Relaxed structures: I4/mmm SrO2(001) on Fd-3m La2Sn2O7(100)

5 cells of SrO2(001) on 1 of La2Sn2O7(100), with [2-10] along [011]; the film is strained by −4.2% and −4.2% in the plane and +2.7% along its normal. The learned potential PET-MAD placed the film on the substrate, for up to three pairs of terminations. DFT then relaxed up to 6 Å on each side of the interface, with the rest of the substrate held and the rest of the film rigid, and the same atoms of each slab alone.

The interface (14 La, 109 O, 14 Sn and 30 Sr atoms), relaxed in r2SCAN+rVV10:
167
Lattice="7.5693 0 0 0 7.5693 0 0 0 56" pbc="T T F"
O 2.099 5.888 7.324
O 5.457 5.877 7.316
La 7.564 5.438 8.162
Sn 3.781 5.92 8.333
O 3.782 0.034 9.516
O 7.566 7.157 9.668
O 2.341 5.162 9.804
O 5.231 5.166 9.804
O 0 3.719 10.257
La 1.871 7.433 10.888
La 5.694 7.432 10.889
Sn 1.823 3.87 11.196
Sn 5.745 3.87 11.193
O 3.784 3.662 11.924
O 1.549 2.185 12.285
O 6.021 2.187 12.285
O 3.783 7.54 12.394
O 1.559 5.381 12.479
O 6.011 5.38 12.478
O 7.566 0.009 12.91
Sn 0 1.873 13.717
La 3.784 1.853 13.692
Sn 0 5.726 13.784
La 3.785 5.713 13.751
O 0 3.785 14.593
O 1.554 1.554 15.071
O 6.015 1.554 15.071
O 3.785 3.785 15.071
O 1.554 6.015 15.071
O 6.015 6.015 15.071
O 3.785 0 15.549
Sn 1.892 0 16.409
Sn 5.677 0 16.409
La 1.892 3.785 16.409
La 5.677 3.785 16.409
O 0 0 17.269
O 2.23 1.554 17.747
O 5.339 1.554 17.747
O 0 3.785 17.747
O 2.23 6.015 17.747
O 5.339 6.015 17.747
O 3.785 3.785 18.226
La 0 1.892 19.086
Sn 3.785 1.892 19.086
La 0 5.677 19.086
Sn 3.785 5.677 19.086
O 3.785 0 19.946
O 0 0 20.424
O 2.23 2.23 20.424
O 5.339 2.23 20.424
O 2.23 5.339 20.424
O 5.339 5.339 20.424
O 0 3.785 20.902
La 5.634 0.006 21.738
Sn 5.629 3.781 21.709
La 1.933 0.011 21.804
Sn 1.915 3.79 21.773
O 3.778 3.786 22.585
O 5.987 5.344 22.986
O 3.815 0.031 23.098
O 5.971 2.24 23.055
O 1.615 2.252 23.22
O 1.587 5.352 23.179
O 0.141 0.024 23.579
Sn 7.502 1.985 24.312
Sn 7.475 5.63 24.283
La 3.908 1.922 24.638
La 3.906 5.647 24.559
O 0.069 3.825 25.213
O 6.108 6.188 25.57
O 6.319 1.506 25.81
O 4.188 3.805 25.845
O 3.757 7.548 25.942
Sn 5.462 0.018 27.067
La 5.912 3.756 27.406
O 5.11 1.665 28.078
O 5.846 6.018 28.149
O 5.661 3.825 29.88
O 7.178 0.889 30.054
O 2.51 2.38 30.083
O 1.051 5.323 30.054
O 3.972 6.832 30.087
Sr 4.816 1.552 30.574
Sr 6.321 6.16 30.611
Sr 1.79 0.072 30.921
Sr 3.286 4.618 30.938
Sr 0.311 3.084 31.038
O 5.578 3.849 31.371
O 7.054 0.805 31.554
O 2.608 2.323 31.588
O 0.998 5.387 31.562
O 4.08 6.904 31.586
O 1.793 0.076 33.489
O 4.837 1.626 33.481
O 0.281 3.107 33.497
O 3.32 4.607 33.489
O 6.348 6.091 33.481
Sr 7.082 0.816 34.198
Sr 2.569 2.336 34.239
Sr 1.041 5.381 34.247
Sr 4.086 6.899 34.17
Sr 5.583 3.859 34.297
O 1.802 0.073 34.982
O 4.829 1.587 34.982
O 0.288 3.101 34.982
O 3.316 4.615 34.982
O 6.343 6.129 34.982
O 7.1 0.83 36.885
O 2.559 2.344 36.885
O 5.587 3.858 36.885
O 1.045 5.372 36.885
O 4.073 6.886 36.885
Sr 1.802 0.074 37.639
Sr 4.83 1.588 37.639
Sr 0.288 3.102 37.639
Sr 3.316 4.616 37.639
Sr 6.344 6.13 37.639
O 7.1 0.83 38.392
O 2.559 2.344 38.392
O 5.586 3.858 38.392
O 1.045 5.372 38.392
O 4.072 6.886 38.392
O 1.802 0.073 40.296
O 4.83 1.587 40.296
O 0.288 3.101 40.296
O 3.316 4.615 40.296
O 6.343 6.129 40.296
Sr 7.101 0.831 41.05
Sr 2.559 2.345 41.05
Sr 5.587 3.859 41.05
Sr 1.045 5.373 41.05
Sr 4.073 6.886 41.05
O 1.802 0.073 41.803
O 4.829 1.587 41.803
O 0.288 3.101 41.803
O 3.316 4.615 41.803
O 6.343 6.129 41.803
O 7.1 0.83 43.707
O 2.559 2.344 43.707
O 5.587 3.858 43.707
O 1.045 5.372 43.707
O 4.073 6.886 43.707
Sr 1.797 0.074 44.451
Sr 4.825 1.588 44.451
Sr 0.283 3.102 44.451
Sr 3.311 4.616 44.451
Sr 6.339 6.129 44.451
O 7.096 0.832 45.205
O 2.555 2.346 45.205
O 5.583 3.86 45.205
O 1.041 5.373 45.205
O 4.069 6.887 45.205
O 1.806 0.067 47.126
O 4.834 1.581 47.126
O 0.292 3.095 47.126
O 3.32 4.609 47.126
O 6.348 6.122 47.126
Sr 7.104 0.823 47.844
Sr 2.562 2.337 47.844
Sr 5.59 3.85 47.844
Sr 1.048 5.364 47.844
Sr 4.076 6.878 47.844
O 1.804 0.065 48.639
O 4.832 1.579 48.639
O 0.29 3.093 48.639
O 3.318 4.607 48.639
O 6.346 6.12 48.639

The strained slab of I4/mmm SrO2(001) alone (60 O and 30 Sr atoms), relaxed in r2SCAN+rVV10:
90
Lattice="7.5693 0 0 0 7.5693 0 0 0 32" pbc="T T F"
O 7.114 0.842 6.727
O 2.572 2.355 6.728
O 5.6 3.869 6.726
O 1.059 5.383 6.727
O 4.086 6.897 6.727
Sr 1.816 0.084 7.527
Sr 4.843 1.599 7.525
Sr 0.302 3.112 7.526
Sr 3.329 4.626 7.525
Sr 6.357 6.14 7.523
O 7.114 0.841 8.235
O 2.573 2.355 8.236
O 5.6 3.87 8.235
O 1.058 5.383 8.235
O 4.087 6.897 8.235
O 1.815 0.089 10.144
O 4.843 1.603 10.145
O 0.301 3.116 10.144
O 3.329 4.63 10.144
O 6.357 6.144 10.144
Sr 7.113 0.845 10.886
Sr 2.572 2.359 10.887
Sr 5.599 3.873 10.888
Sr 1.058 5.387 10.887
Sr 4.086 6.901 10.886
O 1.815 0.089 11.639
O 4.843 1.602 11.639
O 0.301 3.116 11.639
O 3.329 4.63 11.639
O 6.357 6.144 11.639
O 7.114 0.846 13.542
O 2.572 2.359 13.542
O 5.6 3.873 13.542
O 1.058 5.387 13.542
O 4.086 6.901 13.542
Sr 1.816 0.089 14.297
Sr 4.843 1.603 14.297
Sr 0.302 3.117 14.297
Sr 3.33 4.631 14.297
Sr 6.357 6.145 14.297
O 7.114 0.846 15.05
O 2.572 2.359 15.05
O 5.6 3.873 15.05
O 1.058 5.387 15.05
O 4.086 6.901 15.05
O 1.815 0.089 16.953
O 4.843 1.603 16.953
O 0.302 3.116 16.953
O 3.329 4.63 16.953
O 6.357 6.144 16.953
Sr 7.114 0.846 17.707
Sr 2.573 2.36 17.707
Sr 5.6 3.874 17.707
Sr 1.059 5.388 17.707
Sr 4.086 6.902 17.707
O 1.815 0.089 18.46
O 4.843 1.602 18.46
O 0.301 3.116 18.46
O 3.329 4.63 18.46
O 6.357 6.144 18.46
O 7.114 0.846 20.364
O 2.572 2.359 20.364
O 5.6 3.873 20.364
O 1.058 5.387 20.364
O 4.086 6.901 20.364
Sr 1.811 0.089 21.108
Sr 4.838 1.603 21.108
Sr 0.297 3.117 21.108
Sr 3.324 4.631 21.108
Sr 6.352 6.145 21.108
O 7.11 0.847 21.863
O 2.568 2.361 21.863
O 5.596 3.875 21.863
O 1.054 5.389 21.863
O 4.082 6.902 21.863
O 1.819 0.082 23.784
O 4.847 1.596 23.784
O 0.305 3.11 23.784
O 3.333 4.624 23.784
O 6.361 6.138 23.784
Sr 7.117 0.838 24.501
Sr 2.575 2.352 24.501
Sr 5.603 3.866 24.501
Sr 1.062 5.38 24.501
Sr 4.089 6.893 24.501
O 1.818 0.08 25.297
O 4.846 1.594 25.297
O 0.304 3.108 25.297
O 3.332 4.622 25.297
O 6.359 6.136 25.297

The interface (14 La, 109 O, 14 Sn and 30 Sr atoms), relaxed in r2SCAN+rVV10:
167
Lattice="7.5693 0 0 0 7.5693 0 0 0 56" pbc="T T F"
O 2.371 5.312 7.455
La 0.355 5.143 8.67
Sn 3.703 5.51 8.839
O 5.357 4.564 9.422
O 4.165 7.289 9.527
O 0.045 7.038 9.699
O 2.5 2.347 10.035
O 2.227 5.332 10.162
O 0.009 3.722 10.528
La 2.046 0.318 10.828
La 5.886 7.566 11.158
Sn 5.741 3.844 11.336
Sn 1.935 3.702 11.365
O 3.889 3.81 12.158
O 3.84 0.027 12.447
O 6.057 2.164 12.416
O 6.036 5.465 12.461
O 1.599 2.163 12.649
O 1.573 5.165 12.73
O 0.005 0 13.061
La 3.709 5.725 13.846
La 3.775 1.84 13.897
Sn 0.015 1.865 13.916
Sn 0.011 5.699 13.911
O 0 3.785 14.751
O 1.554 1.554 15.229
O 6.015 1.554 15.229
O 3.785 3.785 15.229
O 1.554 6.015 15.229
O 6.015 6.015 15.229
O 3.785 0 15.707
Sn 1.892 0 16.567
Sn 5.677 0 16.567
La 1.892 3.785 16.567
La 5.677 3.785 16.567
O 0 0 17.427
O 2.23 1.554 17.905
O 5.339 1.554 17.905
O 0 3.785 17.905
O 2.23 6.015 17.905
O 5.339 6.015 17.905
O 3.785 3.785 18.383
La 0 1.892 19.243
Sn 3.785 1.892 19.243
La 0 5.677 19.243
Sn 3.785 5.677 19.243
O 3.785 0 20.103
O 0 0 20.581
O 2.23 2.23 20.581
O 5.339 2.23 20.581
O 2.23 5.339 20.581
O 5.339 5.339 20.581
O 0 3.785 21.059
La 1.94 0.015 21.918
Sn 1.917 3.765 21.893
Sn 5.651 3.77 21.897
La 5.625 0.077 21.963
O 3.781 3.772 22.747
O 6.193 2.214 23.076
O 1.615 2.192 23.182
O 5.884 5.315 23.338
O 1.615 5.3 23.376
O 3.755 7.527 23.377
O 7.539 7.464 23.661
Sn 0.064 1.857 24.461
Sn 7.506 5.604 24.456
La 3.767 5.473 24.641
La 3.444 1.751 25.005
O 0.055 3.786 25.281
O 5.983 1.548 25.63
O 1.402 1.283 25.807
O 4.265 3.764 26.127
O 4.013 7.179 26.302
O 6.794 5.996 26.371
Sn 5.812 0.05 26.911
La 6.198 3.485 27.183
O 5.994 1.379 28.275
O 6.606 3.796 29.737
O 3.584 2.21 29.948
O 2.051 5.174 29.94
O 5.105 6.609 29.9
O 0.58 0.658 29.99
Sr 5.857 1.38 30.636
Sr 2.848 7.465 30.568
Sr 1.323 2.912 30.728
Sr 4.302 4.43 30.819
Sr 7.389 5.992 30.788
O 6.608 3.688 31.238
O 2.063 5.215 31.447
O 5.089 6.7 31.409
O 0.621 0.652 31.492
O 3.565 2.138 31.453
O 5.86 1.434 33.34
O 1.286 2.95 33.343
O 4.363 4.433 33.348
O 7.346 5.92 33.346
O 2.832 7.453 33.341
Sr 0.559 0.651 34.049
Sr 3.574 2.157 34.056
Sr 2.07 5.202 34.087
Sr 5.092 6.722 34.083
Sr 6.608 3.674 34.174
O 5.851 1.41 34.84
O 1.31 2.924 34.84
O 4.338 4.438 34.84
O 7.365 5.952 34.84
O 2.824 7.466 34.84
O 0.553 0.653 36.743
O 3.581 2.167 36.743
O 6.609 3.681 36.743
O 2.067 5.195 36.743
O 5.095 6.709 36.743
Sr 5.852 1.411 37.497
Sr 1.31 2.925 37.497
Sr 4.338 4.439 37.497
Sr 7.366 5.952 37.497
Sr 2.824 7.466 37.497
O 0.553 0.653 38.25
O 3.581 2.167 38.25
O 6.608 3.681 38.25
O 2.067 5.195 38.25
O 5.095 6.709 38.25
O 5.852 1.41 40.154
O 1.31 2.924 40.154
O 4.338 4.438 40.154
O 7.365 5.952 40.154
O 2.824 7.466 40.154
Sr 0.553 0.654 40.908
Sr 3.581 2.168 40.908
Sr 6.609 3.682 40.908
Sr 2.067 5.196 40.908
Sr 5.095 6.709 40.908
O 5.851 1.41 41.661
O 1.31 2.924 41.661
O 4.338 4.438 41.661
O 7.365 5.952 41.661
O 2.824 7.466 41.661
O 0.553 0.653 43.565
O 3.581 2.167 43.565
O 6.609 3.681 43.565
O 2.067 5.195 43.565
O 5.095 6.709 43.565
Sr 5.847 1.411 44.309
Sr 1.305 2.925 44.309
Sr 4.333 4.439 44.309
Sr 7.361 5.952 44.309
Sr 2.819 7.466 44.309
O 0.549 0.655 45.063
O 3.577 2.169 45.063
O 6.605 3.682 45.063
O 2.063 5.196 45.063
O 5.091 6.71 45.063
O 5.856 1.404 46.984
O 1.314 2.918 46.984
O 4.342 4.432 46.984
O 7.369 5.945 46.984
O 2.828 7.459 46.984
Sr 0.556 0.646 47.702
Sr 3.584 2.16 47.702
Sr 6.612 3.673 47.702
Sr 2.07 5.187 47.702
Sr 5.098 6.701 47.702
O 5.854 1.402 48.497
O 1.312 2.916 48.497
O 4.34 4.429 48.497
O 7.368 5.943 48.497
O 2.826 7.457 48.497
